Relaxed surfaces of Sc7N6Hg3 (P-3m1)

Miller indices refer to the conventional cell with roughly a = 3.2 Å, c = 25.3 Å. A slab's termination, or an adsorbate's site, needn't be the most stable one. Unless it was free, the lattice is the bulk crystal's, which may come from another functional.

A (01-13) slab (12 Hg, 24 N and 28 Sc atoms), relaxed in r2SCAN with the first 33 atoms held:
64
Lattice="3.2126 0 0 -1.6063 26.4163 0 0 0 28.6755" pbc="T T F"
N 0 3.706 11.718
Sc 1.606 23.401 12.001
Sc 1.606 5.143 12.216
N 0 24.89 12.483
N 0 6.79 12.646
Hg 1.606 15.741 12.597
Sc 0 18.279 12.729
Sc 0 0 12.952
Sc 1.606 8.138 13.174
Hg 0 10.675 13.306
N 1.606 19.627 13.258
N 1.606 1.526 13.421
Sc 0 21.273 13.687
Sc 0 3.015 13.903
N 1.606 22.711 14.186
Hg 0 13.648 14.272
N 1.606 4.585 14.357
Sc 0 24.28 14.641
Sc 0 6.022 14.856
N 1.606 25.769 15.122
Hg 0 16.62 15.237
N 1.606 7.669 15.285
Sc 1.606 19.158 15.369
Sc 1.606 0.879 15.591
Sc 0 9.017 15.814
Hg 1.606 11.554 15.946
N 0 20.506 15.898
N 0 2.405 16.061
Sc 1.606 22.152 16.327
Sc 1.606 3.894 16.542
N 0 23.59 16.825
Hg 1.606 14.527 16.911
N 0 5.464 16.997
Sc -0.005 16.78 7.483
N 1.602 17.974 7.933
Sc -0.001 19.613 8.567
N 1.605 21 8.964
Sc 0 22.559 9.486
Hg -0.002 14.805 9.775
N 1.606 24.036 9.909
Sc 1.604 17.376 10.099
Sc 0 25.554 10.409
N -0.001 18.801 10.602
N 0 0.65 10.858
Sc 1.606 20.381 11.097
Sc 1.606 2.145 11.324
Hg 1.606 12.623 11.375
N 0 21.874 11.545
Sc 1.606 25.149 17.221
Sc 1.606 6.928 17.449
N 1.606 0.234 17.686
N 0 8.511 17.95
Sc 0 1.746 18.135
Hg 1.606 17.368 18.212
Sc 1.606 9.922 18.465
N 1.606 3.273 18.629
Hg 0 12.466 18.67
Sc 0 4.755 19.054
N 1.606 6.311 19.586
Sc 0 7.702 19.985
Hg -0.001 15.29 20.121
N 1.605 9.351 20.601
Sc -0.001 10.559 21.125
Hg 1.605 13.046 21.669

A (0001) slab (6 Hg, 12 N and 14 Sc atoms), relaxed in r2SCAN:
32
Lattice="3.2126 0 0 0 5.5644 0 0 0 39.963" pbc="T T F"
Hg 0 5.322 7.585
Hg 1.606 1.027 9.979
Hg 0 3.646 9.988
Sc 1.606 2.792 12.339
Sc 0 5.563 12.341
N 0 1.855 13.438
N 1.606 4.64 13.44
Sc 1.606 0.931 14.871
Sc 0 3.708 14.871
N 0 0 16.076
N 1.606 2.783 16.075
Sc 0 1.855 17.422
Sc 1.606 4.638 17.42
N 1.606 0.928 18.681
N 0 3.709 18.682
Sc 0 0 19.982
Sc 1.606 2.783 19.981
N 0 1.854 21.282
N 1.606 4.637 21.281
Sc 1.606 0.927 22.541
Sc 0 3.709 22.543
N 1.606 2.782 23.887
N 0 5.563 23.888
Sc 0 1.851 25.092
Sc 1.606 4.639 25.092
N 1.606 0.927 26.525
N 0 3.707 26.523
Sc 1.606 2.783 27.622
Sc 0 5.555 27.625
Hg 0 1.755 29.984
Hg 1.606 4.701 29.976
Hg 1.606 3.025 32.378

A (01-12) slab (12 Hg, 24 N and 28 Sc atoms), relaxed in r2SCAN with the first 40 atoms held:
64
Lattice="3.2126 0 0 0 25.6733 0 0 0 30.5961" pbc="T T F"
N 1.606 1.47 11.848
N 0 21.86 12.07
Sc 0 2.902 12.48
Hg 1.606 15.694 12.49
Hg 0 10.582 12.674
Sc 1.606 23.375 12.684
Sc 0 18.205 12.882
N 1.606 4.416 13.094
N 0 24.806 13.316
N 1.606 19.491 13.546
Sc 0 5.795 13.737
Sc 1.606 0.603 13.94
Hg 0 13.44 13.94
Sc 0 21.085 14.143
N 1.606 7.388 14.334
N 0 2.073 14.564
N 1.606 22.463 14.787
Sc 0 8.675 14.998
Sc 1.606 3.505 15.196
Hg 0 16.297 15.206
Hg 1.606 11.185 15.391
Sc 0 23.978 15.4
Sc 1.606 18.808 15.598
N 0 5.019 15.81
N 1.606 25.409 16.032
N 0 20.094 16.262
Sc 1.606 6.398 16.453
Sc 0 1.206 16.656
Hg 1.606 14.043 16.656
Sc 1.606 21.688 16.859
N 0 7.991 17.05
N 1.606 2.676 17.28
N 0 23.066 17.503
Sc 1.606 9.278 17.714
Sc 0 4.108 17.912
Hg 1.606 16.9 17.922
Hg 0 11.788 18.107
Sc 1.606 24.581 18.116
N 1.606 5.622 18.526
N 0 0.339 18.749
Sc 0 17.324 7.433
N 1.606 18.438 8.052
Sc 0 19.973 8.869
Hg 0 15.124 9.396
N 1.606 21.303 9.416
Sc 1.606 17.583 10.134
Sc 0 22.783 10.1
N 1.606 24.207 10.671
Hg 1.606 12.85 10.844
N 0 18.932 10.808
Sc 0 0 11.301
Sc 1.606 20.451 11.472
Sc 0 7.031 19.124
Sc 1.606 1.809 19.295
N 1.606 8.551 19.788
Hg 0 14.633 19.752
N 0 3.275 19.925
Sc 1.606 4.699 20.496
Sc 0 9.899 20.462
N 0 6.179 21.18
Hg 1.606 12.358 21.2
Sc 1.606 7.509 21.727
N 0 9.044 22.545
Sc 1.606 10.159 23.163
